Relaxed structures: amorphous Fe48Co30B17W5

A learned potential made each cell by melting and quenching, and DFT then relaxed it at 0 K.

A cell of the glass, with its volume free (B17Co29Fe47W5), relaxed in r2SCAN:
98
Lattice="10.1496 0 0 0 10.1496 0 0 0 10.1496" pbc="T T T"
Co 1.76 5.607 0.1
Fe 5.697 2.653 0.21
W 8.786 0.653 0.476
Fe 3.99 4.679 0.525
B 9.883 2.616 0.575
Fe 1.399 1.304 0.746
B 2.153 8.924 0.673
Co 6.504 5.084 0.929
B 5.505 7.087 0.864
Co 8.954 8.31 0.899
Co 6.726 9.059 0.912
Co 3.437 7.151 1.164
Fe 8.048 3.407 1.414
Fe 9.083 5.734 1.448
Fe 3.378 2.483 1.47
Fe 4.965 0.618 1.595
Fe 1.169 7.318 1.624
Fe 1.178 3.859 1.74
Fe 0.563 9.669 2.019
B 2.623 5.601 2.161
Fe 7.142 7.061 2.294
Fe 7.023 1.108 2.37
Co 5.495 3.189 2.415
Co 4.854 5.696 2.504
Co 5.11 8.286 2.533
Fe 2.999 9.456 2.533
B 8.645 9.849 2.615
Fe 9.462 1.78 2.662
Fe 9.382 7.817 3.111
Fe 1.632 1.677 3.18
B 7.543 2.824 3.411
Fe 9.301 4.171 3.362
Fe 6.833 4.83 3.443
Fe 3.19 4.011 3.457
Fe 0.972 5.716 3.496
Co 3.9 1.517 3.594
W 3.342 6.881 4.015
B 1.158 3.706 4.122
Fe 1.389 8.315 4.069
Co 7.524 8.867 4.144
Fe 5.443 10.007 4.106
Fe 10.035 10.095 4.364
Co 8.264 6.24 4.497
Co 5.811 7.03 4.453
Fe 7.907 1.031 4.651
B 4.787 5.069 4.7
W 5.794 2.659 4.889
Co 2.672 9.993 5.044
Co 10.124 2.362 5.111
Fe 2.445 2.399 5.316
Fe 8.146 3.521 5.33
B 1.384 6.513 5.295
Fe 10.028 5.006 5.559
Fe 9.808 7.569 5.587
Fe 2.544 4.909 5.662
Fe 6.587 5.259 6.021
Fe 4.633 8.777 6.034
B 1.031 9.169 5.967
Co 4.32 1.045 6.096
Co 7.166 7.812 6.235
Fe 8.96 9.638 6.438
Co 6.529 0.108 6.534
Co 2.461 7.657 6.481
Fe 4.458 3.836 6.604
Fe 4.581 6.41 6.636
Fe 0.869 0.895 6.782
B 6.749 3.364 6.864
Fe 8.137 1.707 7.136
Fe 0.938 3.456 7.204
Fe 0.889 5.968 7.505
Co 2.956 2.255 7.595
Fe 8.756 4.153 7.555
Fe 8.505 6.522 7.606
Co 0.423 8.378 7.716
Co 2.772 9.787 7.696
B 6.372 6.613 7.812
Co 5.581 2.071 7.877
B 4.785 0.035 7.979
B 3.944 8.105 7.985
Co 6.063 8.523 8.225
Fe 3.074 5.014 8.262
W 6.092 4.603 8.603
Fe 10.096 1.842 8.733
Fe 8.355 9.01 8.729
B 1.849 1.008 8.84
B 4.199 3.303 8.907
Co 2.254 7.616 9.101
Co 4.739 6.652 9.195
Co 7.896 2.741 9.314
Fe 6.487 0.559 9.382
Co 3.819 1.255 9.545
Fe 9.941 6.932 9.539
Fe 2.049 3.161 9.576
Fe 10.033 4.346 9.593
B 8.102 5.011 9.644
Co 0.648 9.564 9.583
Co 7.263 6.92 9.756
W 4.308 9.071 10.034

A cell of the glass, with its volume free (B17Co31Fe49W5), relaxed in r2SCAN:
102
Lattice="10.2908 0 0 0 10.2908 0 0 0 10.2908" pbc="T T T"
Fe 2.043 2.924 0.044
Co 9.783 4.176 0.115
Co 9.808 1.767 0.2
B 3.129 5.21 0.199
Fe 7.814 7.352 0.285
B 3.248 1.203 0.402
Fe 8.067 0.014 0.458
Co 7.159 2.631 0.486
Co 1.177 6.314 0.568
Co 5.267 1.013 0.822
W 4.512 3.424 0.844
B 4.703 8.415 0.815
B 9.415 6.157 0.892
Fe 1.331 0.356 1.118
Co 9.88 8.403 1.07
Fe 7.378 4.973 1.339
Fe 3.229 7.164 1.51
Fe 6.111 7.267 1.803
B 1.501 8.446 1.759
Fe 3.389 9.706 1.937
Co 2.334 4.636 1.993
Co 0.88 2.672 2.099
Co 8.683 2.789 2.132
Co 4.712 5.416 2.297
Co 7.129 1.01 2.356
Fe 3.086 1.876 2.395
Co 5.656 9.487 2.383
Fe 9.635 0.68 2.464
Fe 9.988 4.721 2.456
Co 6.252 3.259 2.721
Co 8.021 9.079 2.692
Fe 8.573 6.736 2.752
Fe 0.922 6.637 2.864
B 2.997 6.185 3.505
Fe 10.225 8.812 3.483
Co 5.118 1.315 3.558
Fe 3.952 3.658 3.691
Co 4.552 7.644 3.678
B 6.612 7.862 3.681
Co 2.311 8.358 3.66
Fe 6.439 5.742 3.834
Co 1.61 0.744 3.887
Co 8.099 4.117 3.952
Fe 10.192 2.755 4.238
Fe 1.726 4.637 4.283
Fe 8.122 1.446 4.401
B 10.004 0.424 4.468
B 3.48 1.734 4.694
B 2.065 2.665 4.69
Fe 3.708 9.93 4.706
W 6.439 9.775 4.782
Co 4.367 5.518 4.94
Fe 8.185 7.591 4.941
Co 6.041 3.199 5.091
Fe 9.652 5.393 5.087
Co 1.166 6.891 5.212
Fe 1.218 9.324 5.619
Co 5.927 7.422 5.752
Fe 3.434 7.64 5.833
Fe 8.853 9.669 5.81
Fe 3.596 3.392 6.243
W 7.256 5.287 6.25
Fe 10.156 1.324 6.31
Fe 8.618 3.187 6.263
Fe 4.858 1.06 6.362
Fe 0.926 3.709 6.376
B 4.909 9.2 6.391
Fe 2.245 1.349 6.52
Co 7.342 1.297 6.634
Co 2.59 5.493 6.731
B 0.484 5.793 6.941
Fe 9.333 7.391 6.895
Fe 6.937 9.245 7.286
Fe 5.861 3.115 7.373
W 4.975 5.66 7.37
Fe 1.552 7.508 7.531
Fe 2.976 9.512 7.454
Fe 0.344 9.444 7.846
Co 9.181 4.922 7.895
Co 4.923 7.957 8.031
B 2.313 2.916 8.059
B 4.976 10.01 8.053
Co 9.005 0.809 8.321
Fe 7.237 6.873 8.286
Fe 0.173 2.737 8.411
Fe 3.998 1.647 8.664
Fe 7.983 2.93 8.669
Co 3.845 4.138 8.824
W 1.399 4.936 8.82
Fe 6.429 0.903 8.891
Co 8.59 8.899 8.907
Fe 1.625 0.861 9.002
Co 3.126 6.82 9.081
Fe 9.971 6.916 9.127
Fe 6.553 4.719 9.244
B 5.687 2.808 9.378
B 8.421 5.544 9.721
Fe 6.149 8.91 9.792
Fe 3.746 9.68 9.776
Fe 1.578 8.598 9.878
B 10.152 10.042 9.884
Fe 5.181 6.406 10.134

A cell of the glass, with its volume free (B17Co29Fe47W5), relaxed in r2SCAN:
98
Lattice="10.1632 0 0 0 10.1632 0 0 0 10.1632" pbc="T T T"
Co 3.103 9.858 0.073
Fe 3.642 1.983 0.222
Fe 8.943 0.966 0.397
Co 6.208 2.117 0.36
Co 0.194 7.124 0.363
Fe 8.001 6.749 0.7
Fe 6.852 8.739 0.73
Fe 5.185 0.192 1.102
Co 2.046 3.616 1.148
Co 3.325 5.916 1.143
W 9.401 4.753 1.339
Fe 9.327 9.018 1.446
Fe 1.382 0.606 1.505
Fe 1.911 8.158 1.593
B 6.231 6.899 1.681
Co 4.502 8.083 1.659
Co 9.986 2.351 1.984
W 5.126 3.877 1.966
Co 7.512 2.84 2.097
Co 1.239 5.853 2.114
Fe 7.552 0.358 2.443
Co 7.218 5.299 2.492
B 9.795 0.426 2.719
Fe 3.042 2.226 2.749
Fe 9.528 7.137 2.765
Fe 5.401 1.515 3.118
Fe 4.915 6.122 3.072
B 5.61 9.455 3.15
W 3.332 9.83 3.199
B 8.861 3.804 3.296
Fe 2.838 4.778 3.335
Fe 7.204 7.814 3.282
Co 0.753 3.778 3.563
Co 0.765 9.012 3.613
B 8.873 9.317 3.622
Fe 2.839 7.332 3.829
Fe 1.181 1.327 3.955
Fe 9.031 1.774 4.127
B 7.119 1.603 4.165
Fe 4.488 3.538 4.33
Fe 7.078 3.565 4.446
Co 0.749 6.175 4.417
Fe 8.48 5.702 4.477
B 2.413 2.968 4.634
B 4.993 10.132 4.741
Fe 5.127 7.968 4.828
Fe 7.133 9.833 4.821
Co 6.104 5.588 4.983
Fe 3.391 1.256 5.238
Fe 9.079 8.003 5.238
B 1.784 9.976 5.194
Fe 9.365 3.724 5.443
Co 3.87 5.534 5.441
Fe 5.63 1.875 5.544
Co 9.9 0.05 5.688
Fe 1.555 4.423 5.82
B 3.202 7.271 5.925
Fe 1.222 7.994 5.884
B 5.665 3.88 6.106
Fe 3.503 9.245 6.06
Co 7.213 7.033 6.214
Fe 1.267 1.967 6.436
W 7.918 1.744 6.547
Co 3.623 3.346 6.524
Co 9.834 5.898 6.576
Fe 5.498 0.116 7.026
Fe 7.582 4.616 7.062
Fe 7.865 9.339 7.082
B 6.102 8.37 7.225
B 9.854 8.911 7.333
Fe 2.42 5.846 7.409
Co 4.572 7.251 7.45
B 8.823 7.388 7.527
B 2.625 7.94 7.468
Fe 1.643 9.827 7.484
Co 0.005 3.68 7.672
Co 3.485 1.221 7.797
Fe 5.121 5.09 7.769
W 5.769 2.628 8.064
Fe 9.584 0.781 8.165
Fe 0.671 7.346 8.258
Co 2.532 3.586 8.534
Co 7.004 6.996 8.551
Fe 7.101 0.408 9.031
Fe 8.225 2.847 8.999
Co 9.091 5.52 8.958
B 3.512 5.705 9.115
B 4.976 0.79 9.151
Fe 1.568 1.503 9.168
Co 8.764 8.594 9.244
Fe 5.04 8.848 9.159
Co 2.784 7.568 9.458
Fe 1.402 5.298 9.724
Co 0.779 9.388 9.718
Co 0.157 3.102 9.941
Fe 4.462 4.119 9.89
Fe 6.901 4.624 9.87
Fe 5.271 6.534 10.034

A cell of the glass, with its volume free (B17Co31Fe49W5), relaxed in r2SCAN:
102
Lattice="10.3031 0 0 0 10.3031 0 0 0 10.3031" pbc="T T T"
Co 0.439 1.665 0.265
Co 8.123 7.417 0.388
Co 5.54 8.65 0.446
W 5.507 1.192 0.549
B 8.884 2.748 0.742
Fe 3.606 5.191 0.807
Co 1.918 10.107 0.753
Fe 7.791 4.647 0.941
Fe 8.474 0.679 1.019
Fe 3.16 7.918 0.975
Fe 9.964 5.717 1.077
B 0.087 3.505 1.151
B 1.74 6.005 1.207
Fe 5.848 6.287 1.183
Fe 5.529 3.73 1.284
Fe 0.791 7.914 1.356
Co 3.332 2.583 1.738
Fe 3.934 10.19 1.922
B 6.851 7.946 1.956
Co 7.348 2.335 2.216
Fe 6.464 10.049 2.196
Fe 8.956 8.429 2.334
Fe 1.571 4.384 2.445
Fe 0.188 10.197 2.354
Fe 1.118 2.108 2.551
Co 9.261 3.994 2.77
Co 7.923 6.363 2.798
Fe 4.933 7.907 2.837
Co 2.433 6.683 2.893
B 8.353 10.28 3.072
Fe 5.114 2.072 3.231
Fe 6.761 4.401 3.195
W 4.253 4.938 3.188
Co 9.286 1.674 3.554
Co 0.074 6.098 3.559
Fe 2.711 8.939 3.719
Co 2.902 1.019 3.878
Co 0.498 8.336 3.945
Co 7.048 8.58 3.884
B 3.906 6.902 4.286
B 8.825 7.54 4.269
Fe 4.877 10.033 4.292
Fe 2.962 3.271 4.417
B 1.915 5.122 4.375
Co 0.758 0.478 4.646
W 7.027 0.902 4.635
Fe 5.991 6.255 4.59
Fe 0.296 3.506 4.7
Co 7.942 3.238 4.789
Fe 8.561 5.449 4.997
Fe 9.119 9.61 5.055
Co 2.076 6.997 5.248
Fe 5.567 3.766 5.254
B 0.528 5.54 5.502
Fe 4.813 8.122 5.656
Co 4.589 1.691 5.813
Fe 3.931 5.518 5.915
Fe 9.314 1.818 6.025
Fe 7.379 7.975 6.036
Co 1.977 1.685 6.108
Fe 9.804 7.28 6.097
Fe 1.449 9.103 6.289
B 5.74 10.236 6.308
B 3.627 3.403 6.386
Co 1.841 4.303 6.449
Fe 3.61 10.038 6.782
B 0.317 0.564 6.877
Fe 7.009 2.046 6.907
Co 7.294 4.423 6.931
Co 9.761 4.864 7.135
B 8.22 6.26 7.08
Co 7.673 10.101 7.066
Fe 1.379 6.537 7.336
Fe 5.821 6.31 7.376
Co 3.374 7.681 7.501
Fe 0.604 2.732 7.742
Fe 5.21 3.508 7.651
Co 9.835 9.118 7.656
B 8.681 3.183 7.768
Fe 3.207 2.023 8.049
Fe 5.624 8.78 7.979
Co 5.428 0.952 8.24
Fe 3.338 4.916 8.299
Co 7.928 7.887 8.299
B 1.044 4.76 8.478
Co 1.462 0.512 8.589
W 9.127 1.172 8.69
Fe 7.94 5.511 9.025
Fe 9.967 6.886 9.046
Fe 1.712 8.516 9.039
Fe 4.348 7.01 9.443
B 6.416 7.143 9.436
W 7.149 2.772 9.529
Co 9.714 3.882 9.485
Co 5.691 4.981 9.47
Fe 3.794 9.867 9.482
Co 1.883 6.255 9.63
Fe 7.206 9.874 9.57
Fe 4.219 3.004 9.821
B 2.592 1.562 10.119
Fe 9.904 9.398 10.147
Fe 1.817 3.773 10.256
